Tetragonal Mg12Sc from first principles

The starting structure is a guess, made by putting other elements into another crystal's structure, and relaxing or resizing it with learned potentials.

We optimised the atoms and lattice with plane-wave r2SCAN in our DFT code, keeping the symmetry. We then ran TASK (VASP) on the result. For comparison we relaxed it with PBEsol (our DFT code) and the machine-learned potential SevenNet-0.

Computing times, on virtual CPUs of a shared AMD EPYC server
Method | k-points | One run
r2SCAN (our DFT code) | 6×6×6 | 74 s on 1 CPU
r2SCAN (VASP) | 6×6×6 | not given
PBEsol (our DFT code) | 6×6×6 | 52 s on 1 CPU
r2SCAN (our DFT code, second run) | 6×6×6 | 51 s on 1 CPU
TASK (VASP) | 6×6×6 | not given
HSE06 (our DFT code) | 6×6×6 | 54 s on 12 CPUs
HSEsol (our DFT code) | 6×6×6 | 71 s on 12 CPUs
SevenNet-0 | n/a | under 1 s on 1 CPU
One run is the wall time to compute the 13-atom cell from scratch, at fixed geometry with those k-points, plus any analysis of its bands, orbitals and charges, which differs between methods.

TASK is a meta-GGA for band gaps, whose exchange depends strongly on the kinetic energy density, with LDA correlation. The density of states is a broadened average over interpolated bands, and can be 20% or more from the value at the Fermi level itself. The k-mesh alone can make changes of about 3% in the density of states, so its trend here is hardly resolved.

data_Mg12Sc
_symmetry_space_group_name_H-M 'I4/mmm'
_symmetry_Int_Tables_number 139
_cell_length_a 10.151
_cell_length_b 10.151
_cell_length_c 5.835
_cell_angle_alpha 90
_cell_angle_beta 90
_cell_angle_gamma 90
loop_
_atom_site_label
_atom_site_fract_x
_atom_site_fract_y
_atom_site_fract_z
Mg1 0.25 0.25 0.25
Mg2 0 0.349 0
Mg3 0 0.209 0.5
Sc1 0 0 0

Property | Method and value
Formation energy (eV/atom) | r2SCAN gives 0.044, PBEsol gives 0.053, SevenNet-0 gives 0.044
Bulk modulus (GPa) | PBEsol gives 39, SevenNet-0 gives 39
Density of states within 0.4 eV of E_F (states/eV per atom) | r2SCAN gives 0.44, PBEsol gives 0.48, TASK gives 0.38

At 0 K, PBEsol finds no imaginary vibration at the zone centre. In r2SCAN it is unstable against its elements.